Relaxed structures from a DFT study of N2O adsorbed on Si0.5Ge0.5(100)-(2×1), with one H on each dimer atom

They can include metastable forms and reference structures, such as a clean host or a free molecule. Learned potentials proposed many of the starting structures, and made any amorphous part.

A slab (Ge28H24N2OSi28), relaxed in r2SCAN+rVV10 with the first 32 atoms held:
83
Lattice="11.0667 0 0 0 11.0667 0 0 0 28" pbc="T T F"
H 3.598 0.842 5.015
H 9.121 0.841 5.006
H 4.704 1.916 5.021
H 10.257 1.954 5.036
H 0.807 3.582 5.037
H 6.372 3.599 5.017
H 1.93 4.685 5.029
H 7.483 4.721 5.046
H 9.133 6.326 5.044
H 3.584 6.371 5
H 4.724 7.489 5.036
H 10.237 7.505 5.044
H 0.831 9.102 5.049
H 6.342 9.119 5.042
H 1.928 10.234 5.017
H 7.467 10.225 5.018
Ge 2.767 0 5.959
Ge 8.3 0 5.959
Si 0 2.767 5.959
Ge 5.533 2.767 5.959
Ge 2.767 5.533 5.959
Si 8.3 5.533 5.959
Si 0 8.3 5.959
Si 5.533 8.3 5.959
Si 1.383 1.383 7.343
Ge 6.917 1.383 7.343
Si 4.15 4.15 7.343
Ge 9.683 4.15 7.343
Si 1.383 6.917 7.343
Si 6.917 6.917 7.343
Ge 4.15 9.683 7.343
Ge 9.683 9.683 7.343
Si 2.724 2.806 8.675
Si 0.05 5.511 8.703
Ge 5.534 5.533 8.72
Ge 2.753 8.279 8.742
Si 8.258 8.303 8.688
Si 5.549 11.047 8.714
Ge 11.065 0.046 8.76
Ge 8.334 2.74 8.787
Ge 4.117 1.383 9.985
Ge 9.665 6.898 9.985
Si 1.364 4.123 10.137
Si 6.935 4.164 10.059
Si 1.396 9.703 10.056
Si 9.719 1.401 10.231
Ge 4.162 6.918 10.22
Ge 6.908 9.667 10.168
Ge 5.537 2.774 11.36
Si 8.281 5.543 11.358
Ge 11.053 8.323 11.358
Si 2.767 11.059 11.359
Si 0.036 2.765 11.592
Ge 2.727 5.489 11.612
Si 5.538 8.305 11.638
Ge 8.344 11.061 11.633
Si 1.461 1.286 12.834
Si 6.989 6.839 12.841
Si 4.083 9.773 12.834
Ge 6.833 1.44 12.928
Ge 4.226 4.076 12.941
Ge 9.628 4.241 12.859
Ge 1.284 6.983 12.922
Si 9.783 9.608 12.907
Si 5.005 0.451 14.105
Ge 3.273 2.172 14.142
Si 6.059 5.08 14.109
Si 10.519 6.059 14.135
Ge 8.795 7.789 14.116
Ge 2.271 8.866 14.119
Si 0.517 10.578 14.069
Ge 7.768 3.329 14.161
H 5.356 0.039 15.496
H 5.711 5.492 15.501
H 10.858 5.686 15.538
H 8.371 8.164 15.545
H 0.172 10.957 15.472
H 2.883 2.513 15.59
O 11.063 2.798 15.562
H 8.152 2.988 15.61
H 2.667 8.526 15.565
N 0.272 2.421 16.647
N 0.536 2.059 17.678

A slab (Ge28H24N2OSi28), relaxed in r2SCAN+rVV10 with the first 32 atoms held:
83
Lattice="11.0667 0 0 0 11.0667 0 0 0 28" pbc="T T F"
H 3.598 0.842 5.015
H 9.121 0.841 5.006
H 4.704 1.916 5.021
H 10.257 1.954 5.036
H 0.807 3.582 5.037
H 6.372 3.599 5.017
H 1.93 4.685 5.029
H 7.483 4.721 5.046
H 9.133 6.326 5.044
H 3.584 6.371 5
H 4.724 7.489 5.036
H 10.237 7.505 5.044
H 0.831 9.102 5.049
H 6.342 9.119 5.042
H 1.928 10.234 5.017
H 7.467 10.225 5.018
Ge 2.767 0 5.959
Ge 8.3 0 5.959
Si 0 2.767 5.959
Ge 5.533 2.767 5.959
Ge 2.767 5.533 5.959
Si 8.3 5.533 5.959
Si 0 8.3 5.959
Si 5.533 8.3 5.959
Si 1.383 1.383 7.343
Ge 6.917 1.383 7.343
Si 4.15 4.15 7.343
Ge 9.683 4.15 7.343
Si 1.383 6.917 7.343
Si 6.917 6.917 7.343
Ge 4.15 9.683 7.343
Ge 9.683 9.683 7.343
Si 2.72 2.809 8.678
Si 0.042 5.516 8.715
Ge 5.535 5.532 8.723
Ge 2.765 8.269 8.739
Si 8.262 8.295 8.685
Si 5.548 11.051 8.7
Ge 11.064 0.049 8.759
Ge 8.328 2.75 8.79
Ge 4.115 1.376 9.974
Ge 9.64 6.888 10.014
Si 1.403 9.695 10.036
Si 1.368 4.134 10.148
Si 6.923 4.163 10.075
Ge 6.917 9.68 10.135
Si 9.718 1.413 10.225
Ge 4.18 6.919 10.231
Ge 0.007 8.313 11.342
Si 2.76 11.054 11.344
Ge 5.542 2.741 11.36
Si 8.228 5.549 11.413
Si 0.019 2.784 11.598
Ge 2.751 5.484 11.632
Si 5.548 8.354 11.615
Ge 8.354 11.051 11.607
Si 1.447 1.283 12.804
Si 4.069 9.771 12.825
Ge 6.831 1.384 12.916
Ge 4.199 3.985 12.941
Ge 9.59 4.244 12.897
Ge 1.29 6.975 12.923
Si 7.059 7.021 12.872
Si 9.845 9.651 12.867
Si 4.988 0.428 14.106
Ge 3.234 2.117 14.132
Si 10.521 6.074 14.146
O 6.247 6.259 14.095
Ge 8.893 7.887 14.109
Ge 2.261 8.87 14.115
Si 0.533 10.606 14.06
Ge 7.794 3.199 14.214
Si 5.884 4.7 14.449
H 0.159 11.01 15.447
H 5.345 0.03 15.497
H 10.868 5.695 15.547
H 8.436 8.265 15.524
H 2.822 2.496 15.563
H 8.299 2.73 15.589
H 2.65 8.538 15.563
H 5.41 4.665 15.86
N 5.51 8.223 16.296
N 5.453 7.571 17.171

A slab (Ge28H24N2OSi28), relaxed in r2SCAN+rVV10 with the first 32 atoms held:
83
Lattice="11.0667 0 0 0 11.0667 0 0 0 28" pbc="T T F"
H 3.598 0.842 5.015
H 9.121 0.841 5.006
H 4.704 1.916 5.021
H 10.257 1.954 5.036
H 0.807 3.582 5.037
H 6.372 3.599 5.017
H 1.93 4.685 5.029
H 7.483 4.721 5.046
H 9.133 6.326 5.044
H 3.584 6.371 5
H 4.724 7.489 5.036
H 10.237 7.505 5.044
H 0.831 9.102 5.049
H 6.342 9.119 5.042
H 1.928 10.234 5.017
H 7.467 10.225 5.018
Ge 2.767 0 5.959
Ge 8.3 0 5.959
Si 0 2.767 5.959
Ge 5.533 2.767 5.959
Ge 2.767 5.533 5.959
Si 8.3 5.533 5.959
Si 0 8.3 5.959
Si 5.533 8.3 5.959
Si 1.383 1.383 7.343
Ge 6.917 1.383 7.343
Si 4.15 4.15 7.343
Ge 9.683 4.15 7.343
Si 1.383 6.917 7.343
Si 6.917 6.917 7.343
Ge 4.15 9.683 7.343
Ge 9.683 9.683 7.343
Si 2.72 2.809 8.678
Si 0.041 5.516 8.715
Ge 5.535 5.531 8.722
Ge 2.765 8.268 8.74
Si 8.262 8.296 8.685
Si 5.547 11.051 8.7
Ge 11.063 0.049 8.759
Ge 8.328 2.75 8.79
Ge 4.115 1.375 9.974
Ge 9.639 6.888 10.014
Si 1.401 9.694 10.035
Si 1.368 4.134 10.148
Si 6.922 4.162 10.075
Ge 6.917 9.681 10.135
Si 9.718 1.413 10.225
Ge 4.18 6.918 10.232
Ge 0.007 8.312 11.342
Si 2.758 11.054 11.343
Ge 5.541 2.74 11.36
Si 8.226 5.549 11.413
Si 0.019 2.784 11.597
Ge 2.75 5.483 11.632
Si 5.547 8.354 11.615
Ge 8.353 11.051 11.607
Si 1.446 1.282 12.803
Si 4.068 9.772 12.823
Ge 6.829 1.384 12.918
Ge 4.197 3.984 12.94
Ge 9.59 4.244 12.896
Ge 1.289 6.974 12.924
Si 7.057 7.021 12.873
Si 9.843 9.649 12.867
Si 4.986 0.427 14.107
Ge 3.232 2.116 14.133
Si 10.521 6.074 14.146
O 6.241 6.26 14.093
Ge 8.892 7.886 14.111
Ge 2.26 8.871 14.114
Si 0.53 10.605 14.059
Ge 7.793 3.201 14.213
Si 5.882 4.7 14.447
H 0.157 11.01 15.446
H 5.342 0.026 15.497
H 10.867 5.694 15.546
H 8.438 8.266 15.526
H 2.818 2.497 15.562
H 8.296 2.734 15.59
H 2.65 8.54 15.562
H 5.408 4.663 15.858
N 5.467 8.191 16.281
N 5.432 7.549 17.164
